Relaxed structures from a DFT study of the reaction AlCH3(g) → AlCH3* (adsorption of a growth species) on H-covered AlN(0001)-2×2 with N adatoms

They can include metastable forms and reference structures, such as a clean host or a free molecule. Learned potentials proposed many of the starting structures, and made any amorphous part.

A slab (Al49B3CF9H18N51), relaxed in r2SCAN+rVV10 with the first 45 atoms held:
131
Lattice="10.7519 0 0 -5.3759 9.3114 0 0 0 27.5" pbc="T T F"
F 3.006 1.156 6
F 8.248 2.026 6
F -0.502 3.026 6
F -2.37 4.259 6
F 2.872 5.129 6
F 4.874 6.13 6
F 3.006 7.363 6
F -2.504 8.233 6
F -0.502 9.234 6
B 3.584 0 6.457
B -1.792 3.104 6.457
B 3.584 6.208 6.457
H 8.96 0 6.987
H 0.896 1.552 6.987
H 6.272 1.552 6.987
H 3.584 3.104 6.987
H 0.896 4.656 6.987
H 6.272 4.656 6.987
H -1.792 6.208 6.987
H -4.48 7.76 6.987
H 0.896 7.76 6.987
N 3.584 0 7.997
N 8.96 0 7.997
N 0.896 1.552 7.997
N 6.272 1.552 7.997
N -1.792 3.104 7.997
N 3.584 3.104 7.997
N 0.896 4.656 7.997
N 6.272 4.656 7.997
N -1.792 6.208 7.997
N 3.584 6.208 7.997
N -4.48 7.76 7.997
N 0.896 7.76 7.997
Al 1.792 0 8.585
Al 7.168 0 8.585
Al -0.896 1.552 8.585
Al 4.48 1.552 8.585
Al 1.792 3.104 8.585
Al 7.168 3.104 8.585
Al -0.896 4.656 8.585
Al 4.48 4.656 8.585
Al -3.584 6.208 8.585
Al 1.792 6.208 8.585
Al -0.896 7.76 8.585
Al 4.48 7.76 8.585
N 1.789 -0.001 10.47
N 7.171 0.001 10.46
N -0.894 1.549 10.468
N 4.478 1.567 10.475
N 1.804 3.114 10.476
N 7.157 3.102 10.471
N 4.468 4.646 10.484
N -0.89 4.663 10.461
N -3.585 6.209 10.463
N 1.791 6.196 10.476
N -0.894 7.749 10.468
N 4.482 7.763 10.461
Al 3.593 0.002 11.07
Al 6.264 1.549 11.086
Al 0.9 1.56 11.069
Al -1.79 3.116 11.071
Al 3.59 3.1 11.141
Al 0.882 4.657 11.115
Al 6.258 4.657 11.075
Al -1.787 6.196 11.093
Al 3.589 6.218 11.1
Al 0.901 7.748 11.071
Al 6.26 7.763 11.09
Al 3.595 9.304 11.088
N 0.906 1.573 12.925
N 6.243 4.664 12.935
N 0.91 7.74 12.925
N 3.608 0 12.959
N 6.261 1.535 12.965
N -1.801 3.125 12.954
N 0.861 4.649 13.006
N -1.794 6.19 12.972
N 3.601 6.239 13.002
N 6.262 7.772 12.962
N 3.601 9.305 12.962
N 3.597 3.088 13.088
Al 1.797 0.021 13.523
Al -0.888 1.568 13.524
Al 7.147 3.116 13.525
Al 7.152 6.206 13.537
Al -0.873 7.739 13.538
Al 1.803 9.285 13.529
Al 1.751 3.108 13.608
Al 4.489 4.704 13.624
Al 1.795 6.198 13.593
Al 4.514 1.494 13.656
Al -0.936 4.653 13.696
Al 4.501 7.795 13.691
N 1.815 0.069 15.357
N -0.854 1.599 15.36
N 7.095 3.127 15.36
N 1.786 6.18 15.438
N 7.112 6.19 15.374
N -0.838 7.73 15.388
N 1.799 9.258 15.371
N 1.772 3.115 15.508
N 4.459 4.694 15.544
N 4.522 1.482 15.737
N -1.015 4.648 15.682
N 4.554 7.874 15.665
Al 3.578 3.107 15.816
Al 0.929 7.733 16.004
Al 8.902 0.182 16.117
Al 0.882 1.538 16.055
Al 6.483 1.526 16.117
Al 8.828 2.962 16.097
Al 6.282 4.664 16.071
Al -1.913 6.348 16.125
Al -4.288 7.803 16.101
Al -1.871 9.118 16.122
Al 0.867 4.687 16.22
Al 3.552 6.3 16.277
N 8.065 1.558 17.295
N -2.688 7.766 17.3
H 0.798 1.354 17.661
H 6.48 4.624 17.677
H 0.996 7.824 17.667
N 1.084 4.938 17.988
H 8.079 1.569 18.308
H -2.714 7.759 18.313
Al 2.158 6.338 18.474
H 0.582 4.42 18.699
C 2.186 6.974 20.329
H 2.588 7.987 20.416
H 1.188 6.977 20.777
H 2.817 6.332 20.953

A slab (Al49B3CF9H18N51), relaxed in r2SCAN+rVV10 with the first 45 atoms held:
131
Lattice="10.7519 0 0 -5.3759 9.3114 0 0 0 27.5" pbc="T T F"
F 3.006 1.156 6
F 8.248 2.026 6
F -0.502 3.026 6
F -2.37 4.259 6
F 2.872 5.129 6
F 4.874 6.13 6
F 3.006 7.363 6
F -2.504 8.233 6
F -0.502 9.234 6
B 3.584 0 6.457
B -1.792 3.104 6.457
B 3.584 6.208 6.457
H 8.96 0 6.987
H 0.896 1.552 6.987
H 6.272 1.552 6.987
H 3.584 3.104 6.987
H 0.896 4.656 6.987
H 6.272 4.656 6.987
H -1.792 6.208 6.987
H -4.48 7.76 6.987
H 0.896 7.76 6.987
N 3.584 0 7.997
N 8.96 0 7.997
N 0.896 1.552 7.997
N 6.272 1.552 7.997
N -1.792 3.104 7.997
N 3.584 3.104 7.997
N 0.896 4.656 7.997
N 6.272 4.656 7.997
N -1.792 6.208 7.997
N 3.584 6.208 7.997
N -4.48 7.76 7.997
N 0.896 7.76 7.997
Al 1.792 0 8.585
Al 7.168 0 8.585
Al -0.896 1.552 8.585
Al 4.48 1.552 8.585
Al 1.792 3.104 8.585
Al 7.168 3.104 8.585
Al -0.896 4.656 8.585
Al 4.48 4.656 8.585
Al -3.584 6.208 8.585
Al 1.792 6.208 8.585
Al -0.896 7.76 8.585
Al 4.48 7.76 8.585
N 1.788 -0.001 10.468
N -0.894 1.547 10.467
N 4.482 1.561 10.461
N 1.799 3.115 10.469
N 7.158 3.1 10.468
N -0.888 4.663 10.461
N 4.468 4.655 10.484
N -3.586 6.212 10.463
N 1.796 6.196 10.484
N -0.893 7.751 10.47
N 4.479 7.757 10.475
N 1.795 9.309 10.464
Al 3.592 0.008 11.074
Al 6.259 1.549 11.09
Al 0.902 1.56 11.07
Al -1.79 3.116 11.069
Al 3.593 3.093 11.115
Al 0.883 4.657 11.118
Al 6.261 4.654 11.069
Al -1.787 6.198 11.09
Al 3.585 6.213 11.122
Al 0.9 7.745 11.075
Al 6.264 7.768 11.089
Al 3.593 9.308 11.087
N 0.91 1.576 12.925
N 6.251 4.656 12.926
N 0.907 7.732 12.935
N 3.601 0.009 12.961
N 6.26 1.533 12.964
N -1.795 3.124 12.951
N 3.607 3.076 13.006
N 0.862 4.655 13.012
N -1.8 6.192 12.962
N -4.49 7.78 12.97
N 3.603 9.31 12.965
N 3.591 6.228 13.08
Al 1.802 0.033 13.538
Al -0.879 1.577 13.523
Al 7.154 3.105 13.524
Al 7.149 6.201 13.529
Al -0.887 7.749 13.531
Al 1.794 9.286 13.53
Al 1.801 3.111 13.599
Al 4.497 4.621 13.604
Al 1.75 6.193 13.625
Al 4.501 1.518 13.697
Al -0.939 4.656 13.691
Al 4.512 7.817 13.657
N 1.792 0.066 15.388
N -0.852 1.587 15.366
N 1.82 3.112 15.441
N 7.11 3.118 15.36
N 7.099 6.193 15.362
N -0.852 7.721 15.369
N 1.81 9.236 15.364
N 4.481 4.633 15.506
N 1.772 6.172 15.546
N 4.548 1.454 15.682
N -1.03 4.663 15.665
N 4.521 7.831 15.738
Al 3.586 6.201 15.819
Al 0.903 1.594 16.003
Al 8.88 0.198 16.117
Al 6.463 1.51 16.097
Al 8.834 2.964 16.116
Al 6.291 4.65 16.056
Al -1.922 6.354 16.1
Al -4.27 7.789 16.123
Al 0.883 7.765 16.071
Al -1.851 9.138 16.125
Al 3.574 3.063 16.22
Al 0.834 4.583 16.277
N 8.063 1.552 17.295
N -2.689 7.758 17.301
H 0.788 1.605 17.666
H 6.485 4.667 17.663
H 0.811 7.957 17.676
N 3.246 3.124 17.988
H 8.048 1.559 18.308
H -2.668 7.74 18.313
Al 1.496 3.355 18.473
H 3.945 2.948 18.7
C 0.931 3.06 20.328
H -0.154 2.954 20.421
H 1.387 2.163 20.757
H 1.22 3.903 20.964

A slab (Al49B3CF9H18N51), relaxed in r2SCAN+rVV10 with the first 45 atoms held:
131
Lattice="10.7519 0 0 -5.3759 9.3114 0 0 0 27.5" pbc="T T F"
F 3.006 1.156 6
F 8.248 2.026 6
F -0.502 3.026 6
F -2.37 4.259 6
F 2.872 5.129 6
F 4.874 6.13 6
F 3.006 7.363 6
F -2.504 8.233 6
F -0.502 9.234 6
B 3.584 0 6.457
B -1.792 3.104 6.457
B 3.584 6.208 6.457
H 8.96 0 6.987
H 0.896 1.552 6.987
H 6.272 1.552 6.987
H 3.584 3.104 6.987
H 0.896 4.656 6.987
H 6.272 4.656 6.987
H -1.792 6.208 6.987
H -4.48 7.76 6.987
H 0.896 7.76 6.987
N 3.584 0 7.997
N 8.96 0 7.997
N 0.896 1.552 7.997
N 6.272 1.552 7.997
N -1.792 3.104 7.997
N 3.584 3.104 7.997
N 0.896 4.656 7.997
N 6.272 4.656 7.997
N -1.792 6.208 7.997
N 3.584 6.208 7.997
N -4.48 7.76 7.997
N 0.896 7.76 7.997
Al 1.792 0 8.585
Al 7.168 0 8.585
Al -0.896 1.552 8.585
Al 4.48 1.552 8.585
Al 1.792 3.104 8.585
Al 7.168 3.104 8.585
Al -0.896 4.656 8.585
Al 4.48 4.656 8.585
Al -3.584 6.208 8.585
Al 1.792 6.208 8.585
Al -0.896 7.76 8.585
Al 4.48 7.76 8.585
N 1.787 -0.001 10.467
N 7.173 0 10.464
N -0.894 1.548 10.468
N 4.482 1.563 10.461
N 1.799 3.115 10.469
N 7.159 3.102 10.47
N -0.889 4.662 10.461
N 4.468 4.653 10.484
N 1.797 6.197 10.484
N 7.165 6.209 10.464
N -0.894 7.749 10.467
N 4.478 7.758 10.475
Al 3.593 0.008 11.069
Al 0.901 1.561 11.071
Al 6.26 1.551 11.09
Al -1.789 3.115 11.074
Al 3.591 3.093 11.119
Al 0.882 4.658 11.115
Al 6.258 4.652 11.075
Al -1.788 6.196 11.09
Al 3.588 6.211 11.122
Al 0.9 7.749 11.07
Al 6.264 7.765 11.087
Al 3.595 9.309 11.089
N 0.91 1.575 12.925
N 6.243 4.651 12.935
N 0.906 7.742 12.926
N 3.603 0.007 12.951
N 8.983 0.001 12.97
N 6.262 1.537 12.963
N -1.793 3.123 12.961
N 3.601 3.074 13.013
N 0.861 4.662 13.006
N -1.802 6.188 12.964
N 6.261 7.775 12.966
N 3.598 6.224 13.079
Al 1.805 0.028 13.525
Al -0.873 1.577 13.538
Al 7.154 3.106 13.532
Al 7.145 6.197 13.531
Al -0.888 7.748 13.525
Al 1.796 9.291 13.528
Al 1.794 3.115 13.599
Al 4.489 4.612 13.626
Al 1.754 6.205 13.604
Al 4.501 1.515 13.691
Al -0.936 4.656 13.697
Al 4.513 7.815 13.657
N 1.8 0.056 15.367
N -0.839 1.585 15.388
N 1.785 3.133 15.441
N 7.113 3.123 15.37
N 7.094 6.186 15.364
N -0.855 7.716 15.362
N 1.814 9.245 15.361
N 4.459 4.62 15.547
N 1.773 6.197 15.505
N 4.554 1.439 15.664
N -1.014 4.665 15.683
N 4.522 7.83 15.74
Al 3.577 6.206 15.822
Al 0.928 1.579 16.004
Al 8.88 0.197 16.123
Al 6.464 1.512 16.1
Al 8.839 2.966 16.126
Al 6.283 4.648 16.072
Al -1.924 6.352 16.098
Al -4.269 7.789 16.118
Al 0.882 7.773 16.056
Al -1.85 9.132 16.119
Al 0.867 4.627 16.22
Al 3.552 3.012 16.278
N 8.063 1.55 17.301
N -2.688 7.757 17.296
H 0.993 1.488 17.667
H 6.487 4.683 17.677
H 0.801 7.949 17.663
N 1.086 4.379 17.988
H 8.039 1.558 18.313
H -2.674 7.748 18.309
Al 2.156 2.976 18.476
H 0.583 4.896 18.699
C 2.165 2.338 20.331
H 2.55 1.318 20.417
H 1.163 2.348 20.772
H 2.8 2.967 20.962

A slab (Al49B3CF9H18N51), relaxed in r2SCAN+rVV10 with the first 45 atoms held:
131
Lattice="10.7519 0 0 -5.3759 9.3114 0 0 0 27.5" pbc="T T F"
F 3.006 1.156 6
F 8.248 2.026 6
F -0.502 3.026 6
F -2.37 4.259 6
F 2.872 5.129 6
F 4.874 6.13 6
F 3.006 7.363 6
F -2.504 8.233 6
F -0.502 9.234 6
B 3.584 0 6.457
B -1.792 3.104 6.457
B 3.584 6.208 6.457
H 8.96 0 6.987
H 0.896 1.552 6.987
H 6.272 1.552 6.987
H 3.584 3.104 6.987
H 0.896 4.656 6.987
H 6.272 4.656 6.987
H -1.792 6.208 6.987
H -4.48 7.76 6.987
H 0.896 7.76 6.987
N 3.584 0 7.997
N 8.96 0 7.997
N 0.896 1.552 7.997
N 6.272 1.552 7.997
N -1.792 3.104 7.997
N 3.584 3.104 7.997
N 0.896 4.656 7.997
N 6.272 4.656 7.997
N -1.792 6.208 7.997
N 3.584 6.208 7.997
N -4.48 7.76 7.997
N 0.896 7.76 7.997
Al 1.792 0 8.585
Al 7.168 0 8.585
Al -0.896 1.552 8.585
Al 4.48 1.552 8.585
Al 1.792 3.104 8.585
Al 7.168 3.104 8.585
Al -0.896 4.656 8.585
Al 4.48 4.656 8.585
Al -3.584 6.208 8.585
Al 1.792 6.208 8.585
Al -0.896 7.76 8.585
Al 4.48 7.76 8.585
N 1.788 0 10.468
N 7.17 0 10.463
N -0.894 1.549 10.47
N 4.483 1.561 10.461
N 1.795 3.119 10.476
N 7.158 3.1 10.468
N 4.47 4.649 10.476
N -0.882 4.662 10.475
N -3.585 6.21 10.46
N 1.789 6.192 10.484
N -0.892 7.749 10.47
N 4.481 7.763 10.461
Al 3.594 0.008 11.071
Al 0.901 1.559 11.069
Al 6.259 1.55 11.094
Al -1.794 3.112 11.069
Al 3.592 3.093 11.115
Al 0.889 4.659 11.141
Al 6.259 4.653 11.071
Al -1.791 6.199 11.086
Al 3.59 6.217 11.1
Al 0.904 7.748 11.075
Al 6.259 7.765 11.088
Al 3.593 9.304 11.09
N 0.909 1.571 12.925
N 6.248 4.658 12.926
N 0.917 7.739 12.934
N 3.607 0.003 12.953
N 6.257 1.541 12.972
N -1.804 3.124 12.958
N 3.596 3.07 13.006
N -1.801 6.19 12.964
N 3.602 6.238 13.003
N 6.258 7.772 12.962
N 3.6 9.309 12.963
N 0.875 4.659 13.089
Al 1.801 0.015 13.524
Al -0.881 1.567 13.523
Al 7.139 3.113 13.538
Al 7.139 6.204 13.529
Al -0.876 7.747 13.525
Al 1.799 9.297 13.537
Al 1.816 3.07 13.608
Al 4.47 4.654 13.594
Al 1.829 6.24 13.624
Al 4.498 1.516 13.697
Al -0.964 4.655 13.656
Al 4.5 7.796 13.692
N 1.812 0.06 15.36
N -0.849 1.607 15.357
N 7.113 3.138 15.388
N 4.459 4.637 15.439
N 7.117 6.187 15.37
N -0.84 7.708 15.359
N 1.805 9.254 15.374
N 1.812 3.092 15.508
N 1.834 6.209 15.543
N 4.533 1.445 15.683
N -0.979 4.657 15.735
N 4.541 7.88 15.666
Al 0.9 4.652 15.814
Al 6.234 4.671 16.005
Al 8.901 0.188 16.101
Al 0.89 1.533 16.055
Al 6.454 1.518 16.125
Al 8.831 2.938 16.124
Al -1.921 6.378 16.117
Al -4.293 7.801 16.117
Al 0.897 7.772 16.071
Al -1.849 9.127 16.098
Al 3.625 3.093 16.22
Al 3.678 6.225 16.275
N 8.069 1.554 17.301
N -2.684 7.763 17.295
H 0.77 1.369 17.661
H 6.283 4.775 17.666
H 0.764 7.924 17.677
N 3.732 3.406 17.989
H 8.075 1.528 18.314
H -2.683 7.779 18.308
Al 4.395 5.039 18.478
H 3.54 2.709 18.698
C 4.933 5.373 20.334
H 5.554 6.266 20.439
H 5.496 4.531 20.747
H 4.059 5.519 20.976

A slab (Al49B3CF9H18N51), relaxed in r2SCAN+rVV10 with the first 45 atoms held:
131
Lattice="10.7519 0 0 -5.3759 9.3114 0 0 0 27.5" pbc="T T F"
F 3.006 1.156 6
F 8.248 2.026 6
F -0.502 3.026 6
F -2.37 4.259 6
F 2.872 5.129 6
F 4.874 6.13 6
F 3.006 7.363 6
F -2.504 8.233 6
F -0.502 9.234 6
B 3.584 0 6.457
B -1.792 3.104 6.457
B 3.584 6.208 6.457
H 8.96 0 6.987
H 0.896 1.552 6.987
H 6.272 1.552 6.987
H 3.584 3.104 6.987
H 0.896 4.656 6.987
H 6.272 4.656 6.987
H -1.792 6.208 6.987
H -4.48 7.76 6.987
H 0.896 7.76 6.987
N 3.584 0 7.997
N 8.96 0 7.997
N 0.896 1.552 7.997
N 6.272 1.552 7.997
N -1.792 3.104 7.997
N 3.584 3.104 7.997
N 0.896 4.656 7.997
N 6.272 4.656 7.997
N -1.792 6.208 7.997
N 3.584 6.208 7.997
N -4.48 7.76 7.997
N 0.896 7.76 7.997
Al 1.792 0 8.585
Al 7.168 0 8.585
Al -0.896 1.552 8.585
Al 4.48 1.552 8.585
Al 1.792 3.104 8.585
Al 7.168 3.104 8.585
Al -0.896 4.656 8.585
Al 4.48 4.656 8.585
Al -3.584 6.208 8.585
Al 1.792 6.208 8.585
Al -0.896 7.76 8.585
Al 4.48 7.76 8.585
N 7.173 0.011 10.47
N 9.85 1.549 10.476
N 4.486 1.561 10.463
N 1.795 3.102 10.466
N 7.169 3.097 10.475
N 4.482 4.644 10.478
N -0.893 4.661 10.465
N 1.793 6.199 10.466
N 7.165 6.209 10.467
N -0.903 7.757 10.466
N 4.485 7.769 10.463
N -3.594 9.307 10.477
Al 0.894 7.756 11.048
Al 3.586 0.017 11.077
Al 0.884 1.551 11.081
Al 6.259 1.562 11.109
Al -1.787 3.114 11.102
Al 3.59 3.09 11.106
Al 6.277 4.644 11.082
Al 0.888 4.653 11.09
Al -1.789 6.2 11.089
Al 3.598 6.217 11.076
Al 6.258 7.758 11.105
Al 3.598 9.305 11.107
N 0.871 1.553 12.941
N 6.286 4.633 12.942
N 0.892 7.753 12.892
N 3.586 0.035 12.969
N 6.249 1.561 13.003
N -1.776 3.134 13.01
N 3.587 3.077 12.996
N 0.891 4.653 12.967
N -1.79 6.202 12.965
N 3.613 6.226 12.969
N 6.249 7.751 12.994
N 3.601 9.293 12.999
Al 1.777 0.013 13.544
Al 4.498 4.648 13.542
Al 1.801 6.219 13.51
Al -0.89 7.774 13.51
Al 1.779 9.291 13.511
Al 9.847 1.559 13.605
Al 1.776 3.086 13.557
Al 7.179 3.101 13.616
Al 7.162 6.186 13.552
Al 4.475 1.55 13.711
Al -0.873 4.695 13.67
Al 4.482 7.753 13.708
N 1.812 6.245 15.347
N -0.873 7.797 15.346
N 1.756 9.25 15.332
N 1.754 0.03 15.385
N 1.75 3.055 15.408
N 4.523 4.634 15.382
N 7.15 6.151 15.4
N 9.82 1.565 15.484
N 7.199 3.087 15.504
N -0.822 4.788 15.655
N 4.474 1.548 15.832
N 4.483 7.747 15.822
Al 0.881 7.734 15.962
Al 8.816 0.099 16.139
Al 0.861 1.532 16.058
Al 3.483 3.259 16.149
Al 6.268 4.63 16.061
Al 1.099 4.686 16.104
Al 3.509 6.04 16.132
Al -1.868 6.4 16.1
Al -4.293 7.749 16.148
Al -1.897 9.163 16.136
Al 6.445 1.476 16.156
Al -1.738 3.192 16.176
N 2.685 4.671 17.315
N -2.673 7.765 17.316
N 7.758 0.967 17.643
H 0.846 7.682 17.595
H 0.883 1.436 17.691
H 6.166 4.677 17.687
H 7.343 0.224 18.21
H 2.669 4.679 18.328
H -2.665 7.748 18.329
Al 8.691 2.335 18.534
C 8.883 2.131 20.472
H 8.983 1.078 20.751
H -1.003 2.665 20.87
H 8.002 2.517 20.996

A slab (Al49B3CF9H18N51), relaxed in r2SCAN+rVV10 with the first 45 atoms held:
131
Lattice="10.7519 0 0 -5.3759 9.3114 0 0 0 27.5" pbc="T T F"
F 3.006 1.156 6
F 8.248 2.026 6
F -0.502 3.026 6
F -2.37 4.259 6
F 2.872 5.129 6
F 4.874 6.13 6
F 3.006 7.363 6
F -2.504 8.233 6
F -0.502 9.234 6
B 3.584 0 6.457
B -1.792 3.104 6.457
B 3.584 6.208 6.457
H 8.96 0 6.987
H 0.896 1.552 6.987
H 6.272 1.552 6.987
H 3.584 3.104 6.987
H 0.896 4.656 6.987
H 6.272 4.656 6.987
H -1.792 6.208 6.987
H -4.48 7.76 6.987
H 0.896 7.76 6.987
N 3.584 0 7.997
N 8.96 0 7.997
N 0.896 1.552 7.997
N 6.272 1.552 7.997
N -1.792 3.104 7.997
N 3.584 3.104 7.997
N 0.896 4.656 7.997
N 6.272 4.656 7.997
N -1.792 6.208 7.997
N 3.584 6.208 7.997
N -4.48 7.76 7.997
N 0.896 7.76 7.997
Al 1.792 0 8.585
Al 7.168 0 8.585
Al -0.896 1.552 8.585
Al 4.48 1.552 8.585
Al 1.792 3.104 8.585
Al 7.168 3.104 8.585
Al -0.896 4.656 8.585
Al 4.48 4.656 8.585
Al -3.584 6.208 8.585
Al 1.792 6.208 8.585
Al -0.896 7.76 8.585
Al 4.48 7.76 8.585
N 1.79 0 10.477
N 7.173 0 10.47
N 9.86 1.542 10.473
N 4.48 1.56 10.463
N 1.794 3.114 10.468
N 7.162 3.092 10.466
N 4.472 4.649 10.477
N -0.891 4.663 10.465
N -3.582 6.219 10.459
N 1.786 6.196 10.475
N -0.892 7.757 10.473
N 4.481 7.766 10.463
Al 6.273 4.654 11.048
Al 3.593 0.01 11.087
Al 6.255 1.546 11.096
Al 0.901 1.56 11.081
Al -1.786 3.108 11.069
Al 3.584 3.09 11.108
Al 0.884 4.657 11.121
Al -1.784 6.204 11.09
Al 3.583 6.222 11.088
Al 0.901 7.748 11.08
Al 6.255 7.768 11.096
Al 3.595 9.302 11.105
N 0.911 1.577 12.941
N 6.283 4.658 12.892
N 0.911 7.739 12.941
N 3.605 0.018 12.985
N 6.242 1.536 12.98
N -1.788 3.11 12.954
N 3.588 3.079 13.001
N 0.864 4.655 13.019
N -1.789 6.204 12.966
N 3.591 6.234 12.989
N 6.243 7.775 12.98
N 3.602 9.295 12.995
Al 1.793 0.022 13.542
Al -0.874 1.559 13.547
Al 7.157 3.104 13.51
Al 4.504 4.658 13.505
Al 7.155 6.209 13.517
Al -0.873 7.757 13.549
Al 1.79 9.291 13.55
Al 1.791 3.113 13.618
Al 1.794 6.199 13.608
Al 4.482 1.548 13.71
Al -0.943 4.655 13.669
Al 4.483 7.764 13.709
N 7.127 3.107 15.346
N 4.552 4.657 15.327
N 1.793 0.049 15.382
N -0.836 1.566 15.396
N 7.127 6.206 15.352
N -0.833 7.749 15.4
N 1.789 9.264 15.39
N 1.796 3.139 15.502
N 1.801 6.173 15.488
N -1.046 4.656 15.653
N 4.49 1.549 15.831
N 4.492 7.769 15.825
Al 6.301 4.655 15.963
Al 8.88 0.17 16.148
Al 6.457 1.537 16.135
Al 0.922 1.563 16.06
Al 8.835 2.944 16.1
Al 3.571 6.031 16.144
Al -1.916 6.37 16.103
Al 0.927 7.742 16.059
Al -4.294 7.78 16.134
Al -1.872 9.147 16.149
Al 3.567 3.29 16.152
Al 0.793 4.658 16.174
N 8.057 1.566 17.315
N -2.694 7.751 17.316
H 6.357 4.649 17.596
N 3.351 4.673 17.642
H 0.932 1.454 17.688
H 0.967 7.812 17.693
H 4.201 4.678 18.211
H 8.067 1.588 18.328
H -2.689 7.731 18.328
Al 1.7 4.735 18.536
C 1.755 4.841 20.49
H 1.681 3.84 20.927
H 2.688 5.282 20.853
H 0.927 5.424 20.899

A slab (Al49B3CF9H18N51), relaxed in r2SCAN+rVV10 with the first 45 atoms held:
131
Lattice="10.7519 0 0 -5.3759 9.3114 0 0 0 27.5" pbc="T T F"
F 3.006 1.156 6
F 8.248 2.026 6
F -0.502 3.026 6
F -2.37 4.259 6
F 2.872 5.129 6
F 4.874 6.13 6
F 3.006 7.363 6
F -2.504 8.233 6
F -0.502 9.234 6
B 3.584 0 6.457
B -1.792 3.104 6.457
B 3.584 6.208 6.457
H 8.96 0 6.987
H 0.896 1.552 6.987
H 6.272 1.552 6.987
H 3.584 3.104 6.987
H 0.896 4.656 6.987
H 6.272 4.656 6.987
H -1.792 6.208 6.987
H -4.48 7.76 6.987
H 0.896 7.76 6.987
N 3.584 0 7.997
N 8.96 0 7.997
N 0.896 1.552 7.997
N 6.272 1.552 7.997
N -1.792 3.104 7.997
N 3.584 3.104 7.997
N 0.896 4.656 7.997
N 6.272 4.656 7.997
N -1.792 6.208 7.997
N 3.584 6.208 7.997
N -4.48 7.76 7.997
N 0.896 7.76 7.997
Al 1.792 0 8.585
Al 7.168 0 8.585
Al -0.896 1.552 8.585
Al 4.48 1.552 8.585
Al 1.792 3.104 8.585
Al 7.168 3.104 8.585
Al -0.896 4.656 8.585
Al 4.48 4.656 8.585
Al -3.584 6.208 8.585
Al 1.792 6.208 8.585
Al -0.896 7.76 8.585
Al 4.48 7.76 8.585
N 7.174 0.01 10.47
N 9.85 1.549 10.475
N 4.486 1.561 10.463
N 1.795 3.102 10.466
N 7.169 3.097 10.475
N 4.482 4.645 10.477
N -0.893 4.661 10.465
N 1.793 6.2 10.466
N 7.165 6.21 10.466
N -0.903 7.757 10.466
N 4.484 7.77 10.463
N -3.594 9.307 10.477
Al 0.894 7.756 11.048
Al 3.586 0.017 11.077
Al 0.884 1.55 11.081
Al 6.259 1.562 11.108
Al -1.786 3.113 11.102
Al 3.59 3.091 11.106
Al 6.277 4.644 11.081
Al 0.888 4.654 11.089
Al -1.79 6.2 11.089
Al 3.598 6.217 11.076
Al 6.257 7.758 11.106
Al 3.599 9.306 11.108
N 0.87 1.553 12.942
N 6.286 4.634 12.942
N 0.893 7.753 12.892
N 3.586 0.035 12.97
N 6.248 1.559 13.001
N -1.775 3.133 13.01
N 3.588 3.078 12.996
N 0.891 4.654 12.966
N -1.791 6.203 12.966
N 3.613 6.227 12.969
N 6.248 7.75 12.996
N 3.602 9.294 13.001
Al 1.777 0.012 13.544
Al 4.498 4.649 13.544
Al 1.801 6.22 13.51
Al -0.89 7.774 13.51
Al 1.78 9.29 13.511
Al 9.848 1.559 13.611
Al 1.777 3.087 13.554
Al 7.178 3.101 13.611
Al 7.161 6.186 13.555
Al 4.474 1.55 13.711
Al -0.873 4.695 13.67
Al 4.481 7.754 13.71
N 1.813 6.246 15.347
N -0.873 7.797 15.347
N 1.756 9.25 15.332
N 1.753 0.027 15.384
N 1.751 3.058 15.403
N 4.523 4.636 15.385
N 7.148 6.149 15.403
N 9.823 1.567 15.495
N 7.197 3.083 15.493
N -0.82 4.787 15.654
N 4.47 1.548 15.827
N 4.481 7.749 15.829
Al 0.882 7.734 15.963
Al 8.812 0.105 16.148
Al 0.87 1.534 16.06
Al 6.436 1.477 16.148
Al 3.481 3.26 16.149
Al 6.27 4.624 16.06
Al 1.1 4.686 16.101
Al 3.508 6.041 16.136
Al -1.867 6.399 16.101
Al -4.294 7.748 16.149
Al -1.898 9.162 16.135
Al -1.739 3.194 16.175
N 2.683 4.671 17.316
N -2.672 7.764 17.316
N 7.729 0.982 17.645
H 0.852 7.681 17.596
H 0.934 1.459 17.69
H 6.178 4.641 17.691
H 7.303 0.247 18.214
H 2.66 4.675 18.329
H -2.657 7.747 18.329
Al 8.546 2.418 18.539
C 8.465 2.423 20.494
H 7.661 3.092 20.823
H 8.255 1.435 20.912
H -1.367 2.794 20.951
